Relaxed surfaces of Zr4BN2 (C2/m)

Miller indices refer to the conventional cell with roughly a = 11.0 Å, b = 3.3 Å, c = 5.8 Å, beta = 100.0°. A slab's termination, or an adsorbate's site, needn't be the most stable one. Unless it was free, the lattice is the bulk crystal's, which may come from another functional.

A (31-1) slab with F added as an adsorbate (B4FN8Zr16), relaxed in r2SCAN with the first 14 atoms held:
29
Lattice="6.5824 0 0 -3.2215 6.6806 0 0 0 22.2333" pbc="T T F"
B -1.616 5.022 6.217
N 1.666 1.655 6.323
N 4.968 1.724 6.34
Zr 0.083 0.14 6.42
Zr 3.263 0.103 6.4
Zr -0.017 3.237 6.489
Zr 3.373 3.287 6.494
B 3.3 0.003 8.656
Zr 1.686 1.742 8.678
Zr 4.945 1.718 8.718
N 3.353 3.325 8.68
N 0.037 3.363 8.691
Zr -1.563 4.967 8.692
Zr 1.663 4.919 8.769
Zr 3.379 3.39 10.909
Zr 0.029 3.359 11.031
N -1.581 4.955 11.041
Zr 0.103 6.615 11.008
Zr 3.367 6.598 11.05
B 4.959 1.658 11.084
N 1.707 4.999 11.06
Zr -1.483 5.096 13.228
Zr 1.642 5.077 13.232
Zr 1.564 1.476 13.267
Zr 5.028 1.558 13.318
N 0.08 6.609 13.411
N 3.367 6.653 13.427
B 0.091 3.316 13.532
F 3.404 3.443 13.542

A (31-1) slab with F added as an adsorbate (B4FN8Zr16), relaxed in r2SCAN with the first 14 atoms held:
29
Lattice="6.5824 0 0 -3.2215 6.6806 0 0 0 22.2333" pbc="T T F"
B -1.616 5.022 6.217
N 1.666 1.655 6.323
N 4.968 1.724 6.34
Zr 0.083 0.14 6.42
Zr 3.263 0.103 6.4
Zr -0.017 3.237 6.489
Zr 3.373 3.287 6.494
B 3.3 0.003 8.656
Zr 1.686 1.742 8.678
Zr 4.945 1.718 8.718
N 3.353 3.325 8.68
N 0.037 3.363 8.691
Zr -1.563 4.967 8.692
Zr 1.663 4.919 8.769
Zr 3.384 3.405 10.948
Zr 0.036 3.337 11.04
N -1.563 4.959 11.039
Zr 0.106 6.629 11.018
B 4.975 1.646 11.113
N 1.689 5 11.058
Zr 3.356 6.59 11.082
Zr 1.678 5.024 13.221
Zr -1.511 5.079 13.214
N 0.085 6.478 13.275
Zr 4.976 1.547 13.427
N -3.188 6.669 13.447
Zr 1.664 1.526 13.495
B 0.087 3.292 13.525
F 3.287 1.999 14.813
